Relaxed surfaces of Y4F10Br4Si3H4 (C2/m)

Miller indices refer to the conventional cell with roughly a = 13.2 Å, b = 8.1 Å, c = 16.7 Å, beta = 84.3°. A slab's termination, or an adsorbate's site, needn't be the most stable one. Unless it was free, the lattice is the bulk crystal's, which may come from another functional.

A (001) slab (8 Br, 20 F, 8 H, 6 Si and 8 Y atoms), relaxed in r2SCAN with the first 12 atoms held:
50
Lattice="7.7221 0 0 3.5129 6.8768 0 0 0 28.8112" pbc="T T F"
Br 3.803 2.328 13.833
Br 7.662 2.325 13.822
Br 5.556 5.766 13.822
Br 9.415 5.763 13.811
Y 1.95 1.194 15.802
Y 5.811 1.194 15.795
Y 3.707 4.632 15.795
Y 7.569 4.633 15.792
F 0.049 0.03 15.935
F 3.912 0.03 15.942
F 1.807 3.47 15.942
F 5.671 3.471 15.946
H 8.699 1.998 7.66
H 6.086 2.325 7.653
H 4.839 4.362 7.653
H 5.736 6.838 7.66
F 9.823 4.516 7.775
F 8.49 6.694 7.775
Si 1.619 0.991 8.544
Si 5.445 3.333 8.537
Si 9.153 5.603 8.747
Si 3.533 2.163 9.606
Si 7.24 4.432 9.809
Si 11.063 6.771 9.822
F 4.201 1.071 10.576
F 2.865 3.254 10.576
H 6.945 0.924 10.707
H 7.846 3.403 10.693
H 6.599 5.439 10.693
H 3.982 5.764 10.707
F 3.755 2.298 16.909
F 7.619 2.295 16.903
F 5.509 5.741 16.903
F 9.374 5.738 16.898
F 1.861 1.139 18.073
F 5.724 1.138 18.068
F 3.617 4.58 18.068
F 7.48 4.579 18.064
F 5.567 3.407 19.029
F 9.428 3.408 19.031
F 7.323 6.845 19.031
F 11.184 6.846 19.032
Y 3.667 2.244 19.179
Y 7.528 2.244 19.176
Y 5.423 5.683 19.176
Y 9.285 5.683 19.172
Br 5.679 1.112 21.149
Br 3.574 4.551 21.149
Br 7.435 4.551 21.147
Br 1.817 1.112 21.151

A (010) slab (24 Br, 60 F, 24 H, 18 Si and 24 Y atoms), relaxed in r2SCAN:
150
Lattice="13.1726 0 0 -1.6515 16.6155 0 0 0 27.4042" pbc="T T F"
F 12.029 0.523 7.617
Br 12.127 3.507 7.574
Br -0.606 13.109 7.574
F -0.508 16.092 7.617
F 3.2 1.669 7.71
F 8.321 14.946 7.71
Y 1.022 1.61 7.991
Y 10.499 15.005 7.991
H 11.264 6.872 8.217
H 0.257 9.744 8.217
F 2.492 6.815 8.321
H 6.816 6.835 8.273
H 4.705 9.78 8.273
F 9.029 9.8 8.321
F 8.923 0.584 9.315
F 2.598 16.031 9.315
F 6.359 1.673 9.514
Si 6.819 7.678 9.501
Si 11.284 7.684 9.464
Si 2.47 7.847 9.547
Si 9.051 8.768 9.547
Si 0.238 8.931 9.464
Si 4.702 8.938 9.501
F 5.162 14.942 9.514
Y 10.786 1.804 9.635
Y 0.735 14.811 9.635
Y 4.242 1.576 9.71
Br 8.761 3.73 9.708
Br 2.76 12.886 9.708
Y 7.279 15.04 9.71
F 2.082 0.553 9.752
F 13.004 1.47 9.799
Br 2.095 3.662 9.756
Br 9.427 12.953 9.756
F -1.483 15.145 9.799
F 9.439 16.063 9.752
H 11.303 6.736 10.608
H 0.218 9.879 10.608
H 6.797 6.752 10.663
H 4.724 9.864 10.663
F 2.472 6.953 10.878
F 9.049 9.663 10.878
F 5.451 0.513 11.508
Y 7.488 1.757 11.488
Y 4.033 14.858 11.488
F 6.07 16.102 11.508
F 9.719 1.448 11.6
F 1.802 15.168 11.6
F 3.222 1.557 11.708
Br 11.918 3.639 11.678
Br 5.377 3.698 11.684
Br 6.144 12.917 11.684
Br -0.397 12.977 11.678
F 8.299 15.059 11.708
F 12.035 0.554 11.841
Y 0.973 1.699 11.779
Y 10.548 14.916 11.779
F -0.514 16.062 11.841
F 9.069 6.919 12.418
F 2.452 9.696 12.418
H 0.19 6.777 12.506
H 4.728 6.791 12.507
H 6.793 9.824 12.507
H 11.332 9.838 12.506
F 8.83 0.426 13.702
F 2.121 0.738 13.702
F 6.493 1.487 13.702
Y 10.784 1.586 13.702
F -0.122 1.684 13.702
Y 4.304 1.768 13.702
Br 8.663 3.551 13.702
Br 2.112 3.76 13.702
Si 0.219 7.66 13.702
Si 4.705 7.675 13.702
Si 9.063 7.881 13.702
Si 2.458 8.735 13.702
Si 6.816 8.94 13.702
Si 11.302 8.955 13.702
Br 9.409 12.856 13.702
Br 2.858 13.065 13.702
Y 7.217 14.848 13.702
F 11.644 14.932 13.702
Y 0.737 15.029 13.702
F 5.028 15.128 13.702
F 9.4 15.878 13.702
F 2.691 16.19 13.702
H 0.19 6.777 14.898
H 4.728 6.791 14.897
H 6.793 9.824 14.897
H 11.332 9.838 14.898
F 9.069 6.919 14.986
F 2.452 9.696 14.986
F 12.035 0.554 15.563
Y 0.973 1.699 15.625
Y 10.548 14.916 15.625
F -0.514 16.062 15.563
F 3.222 1.557 15.696
Br 11.918 3.639 15.726
Br 5.377 3.698 15.721
Br 6.144 12.917 15.721
Br -0.397 12.977 15.726
F 8.299 15.059 15.696
F 9.719 1.448 15.804
F 1.802 15.168 15.804
F 5.451 0.513 15.897
Y 7.488 1.757 15.916
Y 4.033 14.858 15.916
F 6.07 16.102 15.897
F 2.472 6.953 16.526
F 9.049 9.663 16.526
H 6.797 6.752 16.741
H 4.724 9.864 16.741
H 11.303 6.736 16.797
H 0.218 9.879 16.797
F 13.004 1.47 17.606
Br 2.095 3.662 17.648
Br 9.427 12.953 17.648
F -1.483 15.145 17.606
F 2.082 0.553 17.652
Y 4.242 1.576 17.695
Br 8.761 3.73 17.697
Br 2.76 12.886 17.697
Y 7.279 15.04 17.695
F 9.439 16.063 17.652
Y 10.786 1.804 17.769
Y 0.735 14.811 17.769
F 6.359 1.673 17.891
Si 6.819 7.678 17.903
Si 11.284 7.684 17.94
Si 2.47 7.847 17.858
Si 9.051 8.768 17.858
Si 0.238 8.931 17.94
Si 4.702 8.938 17.903
F 5.162 14.942 17.891
F 8.923 0.584 18.089
F 2.598 16.031 18.089
F 2.492 6.815 19.084
H 6.816 6.835 19.131
H 4.705 9.78 19.131
F 9.029 9.8 19.084
H 11.264 6.872 19.187
H 0.257 9.744 19.187
Y 1.022 1.61 19.413
Y 10.499 15.005 19.413
F 3.2 1.669 19.695
F 8.321 14.946 19.695
F 12.029 0.523 19.787
Br 12.127 3.507 19.83
Br -0.606 13.109 19.83
F -0.508 16.092 19.787

A (11-3) slab (24 Br, 60 F, 24 H, 18 Si and 24 Y atoms), relaxed in r2SCAN with the first 80 atoms held:
150
Lattice="7.7221 0 0 -4.2252 27.1664 0 0 0 31.5495" pbc="T T F"
Br -0.772 17.645 12.534
Br 3.091 17.65 12.545
Y -0.56 26.427 12.518
Y 3.303 26.424 12.516
F -0.663 20.753 12.802
F 3.2 20.757 12.808
F -2.573 22.266 12.848
F 1.284 22.268 12.856
H -0.104 6.834 13.102
F -0.609 23.897 13.068
F 3.255 23.896 13.061
F -2.519 25.415 13.111
F 1.339 25.413 13.106
Si 0.503 8.188 13.172
F 4.884 6.79 13.295
Si -1.412 9.763 13.293
Br 1.82 1.367 13.394
Br 5.679 1.362 13.383
F -0.747 11.222 13.392
H 2.008 11.415 13.413
Y -2.623 19.747 13.404
Y 1.238 19.751 13.409
H 0.793 4.87 14.609
F 3.548 5.063 14.63
Br 0.981 14.919 14.628
Br 4.844 14.923 14.639
Y -2.663 23.7 14.613
Y 1.199 23.705 14.618
Si 4.212 6.522 14.728
F 5.639 9.495 14.727
Si 2.298 8.097 14.85
H 2.904 9.451 14.92
F -2.764 18.038 14.916
F 1.094 18.036 14.911
F -0.815 19.554 14.954
F 3.042 19.555 14.961
F -2.709 21.184 15.166
F 1.149 21.185 15.174
F -0.762 22.699 15.22
F 3.098 22.694 15.214
Y -0.865 17.024 15.504
Y 2.995 17.028 15.506
Br -0.652 25.806 15.487
Br 3.206 25.802 15.477
H -0.454 3.259 15.855
Si 0.19 4.596 15.939
H 4.656 3.004 16.062
H 1.658 7.84 16.166
Si 6.124 6.249 16.289
H -0.955 7.586 16.373
Br 2.741 12.205 16.74
Y -0.907 20.983 16.722
Y 2.953 20.987 16.724
Br -1.118 12.209 16.751
F -1.01 15.317 17.014
F 2.85 15.312 17.008
F 0.94 16.826 17.054
F 4.797 16.827 17.062
H 3.409 1.393 17.308
F -0.954 18.455 17.267
F 2.904 18.457 17.274
F -2.87 19.973 17.312
F 0.994 19.975 17.317
Si 4.016 2.747 17.378
F 0.675 1.35 17.501
Si 2.101 4.323 17.5
F 2.766 5.781 17.598
H 5.521 5.974 17.619
Y 0.89 14.306 17.61
Y 4.751 14.311 17.615
Br -2.756 23.087 17.589
Br 1.108 23.092 17.6
Y 0.85 18.26 18.819
Y 4.712 18.264 18.824
H 0.08 26.596 18.815
F 2.836 26.789 18.836
Si 0.003 1.081 18.934
F 1.43 4.054 18.933
Si 5.811 2.656 19.056
H 6.417 4.011 19.126
H -0.686 14.432 7.53
Br -0.716 23.137 8.302
Br 3.146 23.137 8.301
H -1.861 12.532 8.463
F -0.735 26.17 8.536
F 3.128 26.171 8.534
Si -1.347 13.895 8.747
F 2.478 12.309 9.135
Si 4.427 15.237 9.128
Y -2.658 25.242 9.27
Y 1.203 25.241 9.271
F 4.906 16.717 9.526
F 0.711 10.824 10.211
Br -2.627 20.392 10.419
Br 1.236 20.39 10.421
H 5.145 10.427 10.455
Si 1.603 12.133 10.464
F 3.732 14.692 10.474
Si 0.07 13.915 10.613
H 0.768 15.222 10.706
F -2.651 23.499 10.707
F 1.212 23.494 10.708
F -0.737 25.01 10.766
F 3.122 25.013 10.762
F -2.709 26.691 10.887
F 1.148 26.692 10.883
Y -0.71 22.47 11.313
Y 3.154 22.468 11.311
H 3.853 8.691 11.523
Si 4.535 9.989 11.74
H 1.137 8.445 11.849
H -0.76 13.709 11.828
Si 2.982 11.687 12.313
H 3.732 12.922 12.644
Br 4.628 9.479 18.797
Br 0.752 9.475 18.91
F 4.667 12.589 19.134
F -1.081 14.107 19.147
F 2.762 14.149 19.111
F 0.837 12.548 19.183
F 4.729 15.739 19.384
F 0.838 15.751 19.374
F 2.793 17.244 19.424
F -1.073 17.273 19.422
Y -1.155 11.458 19.553
Y 2.755 11.436 19.698
Br -0.992 20.362 19.698
Br 2.869 20.356 19.702
Si -0.901 26.434 19.925
H -1.416 25.044 19.978
H 5.186 2.4 20.386
Si 1.779 0.888 20.502
H 2.434 2.204 20.679
Y -1.01 15.543 20.891
Y 2.851 15.47 20.909
F 4.724 11.211 21.265
F 1.229 11.135 21.405
F -0.942 12.726 21.385
F 2.879 13.007 21.385
F 4.851 14.431 21.465
F 0.887 14.451 21.473
H 1.165 0.452 21.784
Br 0.903 17.587 21.81
Br 4.749 17.577 21.816
Y 0.966 12.673 22.881
Y 4.833 12.67 22.874
F 2.927 11.79 23.641
F -0.966 11.755 23.667
Br -0.998 14.78 23.858
Br 2.868 14.811 23.861

A (11-2) slab (24 Br, 60 F, 24 H, 18 Si and 24 Y atoms), relaxed in r2SCAN with the first 85 atoms held:
150
Lattice="7.7221 0 0 -0.7123 22.1291 0 0 0 33.1648" pbc="T T F"
Si 2.298 8.908 12.437
Si 4.212 7.339 12.617
F 0.994 21.038 12.601
F 4.852 21.036 12.597
H 0.793 5.695 12.813
F 3.548 5.888 12.797
F 2.904 19.54 12.848
F 6.768 19.537 12.841
F 0.94 17.897 12.941
F 4.797 17.9 12.949
F 2.85 16.402 13.184
F 6.713 16.407 13.189
Br 2.741 13.3 13.512
Br 6.604 13.307 13.521
H 1.658 8.906 13.777
H 6.768 8.696 14.029
Y 0.89 15.529 13.966
Y 4.751 15.534 13.97
Si 0.19 5.678 14.172
Si 6.124 7.367 14.2
H 7.268 4.349 14.343
Y 0.85 19.64 14.402
Y 4.712 19.645 14.406
H 4.656 4.139 14.595
Br 2.861 21.874 14.86
Br 6.719 21.867 14.851
F 2.751 18.772 15.188
F 6.611 18.767 15.183
F 0.804 17.274 15.423
F 4.662 17.277 15.43
F 2.698 15.634 15.524
F 6.555 15.637 15.531
F 2.766 7.157 15.575
H 5.521 7.35 15.559
Si 2.101 5.706 15.755
F 0.749 14.139 15.775
F 4.607 14.136 15.771
Si 4.016 4.137 15.935
H 3.409 2.794 16.124
Br 0.635 11.028 16.095
Br 4.494 11.021 16.086
F 0.675 2.788 16.322
Y 2.648 13.255 16.546
Y 6.508 13.259 16.547
Y 2.606 17.373 16.988
Y 6.466 17.377 16.99
F 1.43 5.715 17.213
H 6.417 5.709 17.412
Br 0.757 19.604 17.44
Br 4.621 19.611 17.45
Si 5.811 4.366 17.6
Si 0.003 2.797 17.78
F 0.643 16.494 17.76
F 4.507 16.496 17.764
H 4.306 1.153 17.977
F 7.061 1.346 17.961
F 2.559 14.995 18.004
F 6.417 14.998 18.011
F 0.588 13.358 18.112
F 4.453 13.355 18.105
F 6.363 11.86 18.347
F 2.503 11.865 18.352
Br 2.395 8.765 18.685
Br 6.254 8.758 18.675
H 5.171 4.364 18.941
Y 0.542 10.992 19.133
Y 4.402 10.987 19.13
H 2.558 4.154 19.193
Si 3.702 1.136 19.335
Si 1.915 2.825 19.364
H 2.347 21.936 19.506
Y 0.503 15.103 19.569
Y 4.363 15.098 19.565
H -0.266 21.726 19.758
Br 2.51 17.325 20.014
Br 6.374 17.332 20.023
F 2.402 14.225 20.347
F 6.264 14.23 20.351
F 0.452 12.735 20.594
F 4.317 12.732 20.587
F 6.279 2.615 20.738
H 1.312 2.808 20.722
F 2.346 11.095 20.695
F 6.211 11.092 20.688
Si 5.614 1.164 20.919
H 6.336 10.079 7.357
F 2.736 20.983 8.003
F 6.607 20.993 7.994
Br 2.775 17.962 8.343
Br 6.638 17.974 8.342
H 4.865 8.522 8.495
Si 5.474 9.874 8.552
H 4.419 12.901 8.576
Si 3.866 11.522 8.65
Y 0.82 20.231 8.921
Y 4.682 20.227 8.916
H 1.653 8.46 9.4
H 2.931 11.413 9.802
F 0.802 21.969 10.213
F 4.55 21.977 10.168
Si 6.883 10.005 10.443
F -0.13 11.437 10.408
F 2.747 20.258 10.422
F 6.599 20.346 10.411
F 4.718 18.75 10.63
F 0.825 18.755 10.63
Si 0.865 8.388 10.661
H 0.251 7.042 10.762
Br 0.879 15.62 10.902
Br 4.738 15.619 10.906
F 4.859 7.314 11.144
Y 2.787 17.842 11.392
Y 6.649 17.821 11.401
F 5.966 10.015 11.755
Y 2.928 22.025 11.871
Y 6.806 22.035 11.911
Br 5.617 1.987 12.247
H 2.845 10.265 12.178
Br 1.755 1.997 12.292
Si 6.582 21.648 20.948
F 0.42 9.585 20.951
F 4.293 9.568 21.005
H 5.941 20.314 21.035
Br 0.373 6.483 21.234
Br 4.229 6.502 21.331
Y 2.316 8.57 21.599
Y 6.222 8.593 21.722
F 2.956 20.545 21.871
Y 2.467 12.826 22.128
Y 6.329 12.772 22.153
F 5.019 1.16 22.406
Br 0.511 15.007 22.633
Br 4.381 15.014 22.627
H 1.504 1.2 22.908
F 0.599 11.856 22.898
F 4.371 11.875 22.906
Si 0.149 21.992 22.876
F 1.348 18.942 22.984
F 2.534 10.184 23.144
F 6.363 10.427 23.115
Si 1.94 20.423 23.105
F 0.5 8.657 23.316
F 4.685 8.614 23.454
H -0.663 21.809 24.106
Y 0.584 10.395 24.62
Y 4.443 10.399 24.628
Br 2.478 12.653 25.185
Br 6.346 12.686 25.182
F 2.511 9.644 25.569
F 6.401 9.674 25.55
